Relaxed point defects in Ti4BN2 (Cmcm)

Each is one defect in a periodic cell, named by the atoms that it adds and removes. Nearby atoms may have rearranged, and its site needn't be the most stable one. Unless it was free, the lattice is the bulk crystal's, which may come from another functional.

Fe in place of one B atom (B13FeN28Ti56), relaxed in PBEsol:
98
Lattice="0 -9.8188 0 0 0 10.1546 -10.5687 4.9094 0" pbc="T T T"
Ti -4.54 -4.904 0.001
Ti -1.515 -4.902 0.001
Ti -9.054 0.008 0.001
Ti -6.029 0.005 0.001
N -6.048 -6.244 0.645
N -3.037 -6.23 0.632
N 0 -6.228 0.601
N -7.532 -1.321 0.632
N -4.521 -1.335 0.645
N -1.508 -1.347 0.629
N -9.061 3.563 0.629
Ti -1.517 -7.535 1.124
Ti -9.051 -2.626 1.124
Ti -4.531 -7.555 1.17
Ti -3.016 -2.655 1.167
Ti 0 -2.668 1.16
Ti -6.038 -2.645 1.17
Ti -7.552 2.255 1.167
Fe 0 -8.683 2.539
Ti -9.095 -5.523 2.539
Ti -6.06 -5.475 2.539
Ti -3.025 -5.482 2.539
Ti 0 -5.52 2.539
B -7.596 -3.852 2.539
B -4.549 -3.865 2.539
B -1.511 -3.869 2.539
Ti -7.543 -0.572 2.539
Ti -4.509 -0.566 2.539
Ti -1.473 -0.613 2.539
B -9.057 1.04 2.539
B -6.02 1.044 2.539
B -2.973 1.058 2.539
Ti -4.531 -7.555 3.908
Ti -3.016 -2.655 3.91
Ti 0 -2.668 3.917
Ti -6.038 -2.645 3.908
Ti -7.552 2.255 3.91
Ti -1.517 -7.535 3.954
Ti -9.051 -2.626 3.954
N -6.048 -6.244 4.432
N -3.037 -6.23 4.446
N -7.532 -1.321 4.446
N -4.521 -1.335 4.432
N -1.508 -1.347 4.448
N -9.061 3.563 4.448
N 0 -6.228 4.476
Ti -7.553 -4.915 5.092
Ti -4.54 -4.904 5.076
Ti -1.515 -4.902 5.077
Ti -9.054 0.008 5.077
Ti -6.029 0.005 5.076
Ti -3.016 -0.005 5.092
Ti 0 -0.015 5.123
N -1.512 -8.479 5.737
N -9.056 -3.57 5.737
N -6.04 -3.573 5.72
N -3.025 -3.576 5.724
N 0 -3.582 5.734
N -7.543 1.333 5.724
N -4.529 1.336 5.72
Ti -4.53 -2.26 6.25
Ti -6.038 2.649 6.25
Ti -3.032 -7.166 6.256
Ti 0 -7.163 6.272
Ti -7.537 -2.256 6.256
Ti -1.512 -2.271 6.262
Ti -9.057 2.639 6.262
B -7.545 -5.961 7.616
B -4.537 -5.961 7.616
B -1.519 -5.956 7.616
Ti 0 -4.352 7.616
Ti -9.05 -4.346 7.616
Ti -6.041 -4.338 7.616
Ti -3.03 -4.345 7.616
B -6.031 -1.051 7.616
B -3.024 -1.052 7.616
B -9.05 -1.047 7.616
B 0 -1.037 7.616
Ti -7.539 0.564 7.616
Ti -4.528 0.572 7.616
Ti -1.519 0.563 7.616
Ti -3.032 -7.166 8.976
Ti 0 -7.163 8.96
Ti -7.537 -2.256 8.976
Ti -4.53 -2.26 8.982
Ti -1.512 -2.271 8.97
Ti -9.057 2.639 8.97
Ti -6.038 2.649 8.982
N -1.512 -8.479 9.495
N -9.056 -3.57 9.495
N -6.04 -3.573 9.512
N -3.025 -3.576 9.508
N 0 -3.582 9.498
N -7.543 1.333 9.508
N -4.529 1.336 9.512
Ti -7.553 -4.915 10.14
Ti -3.016 -0.005 10.14
Ti 0 -0.015 10.109
